Relaxed structures: amorphous Al74Ge15Nb11 oxide

A learned potential made each cell by melting and quenching, and DFT then relaxed it at 0 K.

A cell of the glass, with its volume free (Al28Ge5Nb4O62), relaxed in r2SCAN+rVV10:
99
Lattice="10.3627 0 0 0 10.3627 0 0 0 10.3627" pbc="T T T"
O 2.13 4.686 0.189
Al 0.708 3.728 0.28
O 4.648 4.315 0.411
O 7.049 3.162 0.526
O 8.034 5.869 0.5
O 0.278 9.695 0.495
Al 10.1 7.954 0.631
Al 2.064 9.242 0.731
O 2.379 0.583 1.006
Al 7.058 1.449 1.149
O 5.196 1.601 1.127
O 4.111 9.064 1.179
Nb 0.257 1.086 1.382
O 8.862 1.355 1.356
Ge 3.221 4.95 1.549
O 7.079 9.942 1.515
O 1.396 7.849 1.569
Al 3.984 0.548 1.694
O 3.91 6.557 1.678
Al 5.673 3.401 1.755
O 0.685 3.044 1.889
O 9.21 7.709 2.333
Nb 7.961 5.92 2.396
O 6.494 4.883 2.57
O 6.38 7.454 2.645
Al 4.545 7.901 2.642
O 3.976 3.706 2.654
O 9.34 4.769 2.736
O 1.823 5.35 2.817
O 6.697 2.321 2.891
Ge 6.9 9.097 2.991
Al 1.801 7.089 3.067
O 0.596 0.695 3.166
Al 0.583 4.13 3.308
O 3.503 0.818 3.401
O 5.278 9.465 3.54
O 3.218 7.843 3.847
O 8.164 9.443 4.095
Al 1.938 1.199 4.196
Al 9.494 8.152 4.211
O 1.802 2.995 4.309
Al 3.663 3.369 4.402
O 0.855 7.768 4.429
Al 6.717 2.648 4.598
O 8.537 6.663 4.676
Al 4.703 0.431 4.756
O 5.351 3.757 4.97
O 0.171 4.796 4.967
O 6.418 0.91 5.095
Al 2.383 8.514 5.318
O 1.674 10.219 5.364
O 8.104 3.413 5.492
O 3.143 4.764 5.528
O 3.733 1.87 5.554
O 4.025 9.496 5.835
Al 7.701 10.095 5.803
O 9.471 9.259 5.932
Nb 8.448 5.386 6.076
O 0.057 1.859 6.183
Al 4.93 5.08 6.152
Nb 1.433 4.264 6.261
O 6.707 5.439 6.312
O 4.59 6.81 6.307
Ge 0.234 0.117 6.411
O 6.817 8.753 6.501
Ge 5.163 8.38 6.697
Al 8.96 2.624 6.889
O 8.222 0.927 7.034
O 2.211 8.178 7.085
O 9.881 4.242 7.211
Al 4 2.262 7.343
O 2.094 2.919 7.481
O 5.592 1.768 7.569
O 1.458 5.671 7.611
O 4.442 4.168 7.709
O 8.672 6.317 7.904
O 1.002 0.017 7.99
Al 2.875 9.641 7.976
Al 7.059 1.52 8.297
O 4.592 9.007 8.253
O 3.24 0.969 8.402
O 8.017 3.012 8.384
Al 1.608 1.593 8.564
Al 10.209 5.613 8.555
Al 2.084 7.098 8.577
O 6.556 5.35 9.038
Ge 4.824 5.037 9.197
O 3.834 6.534 9.169
Al 7.566 6.851 9.399
O 0.535 6.968 9.54
O 2.604 8.652 9.525
O 7.179 0.586 9.73
Al 7.911 4.142 9.783
O 9.731 4.463 9.821
O 0.702 2.124 9.906
O 6.203 7.966 9.898
Al 4.428 8.149 9.865
O 8.632 8.229 9.95
Al 7.32 9.324 10.249
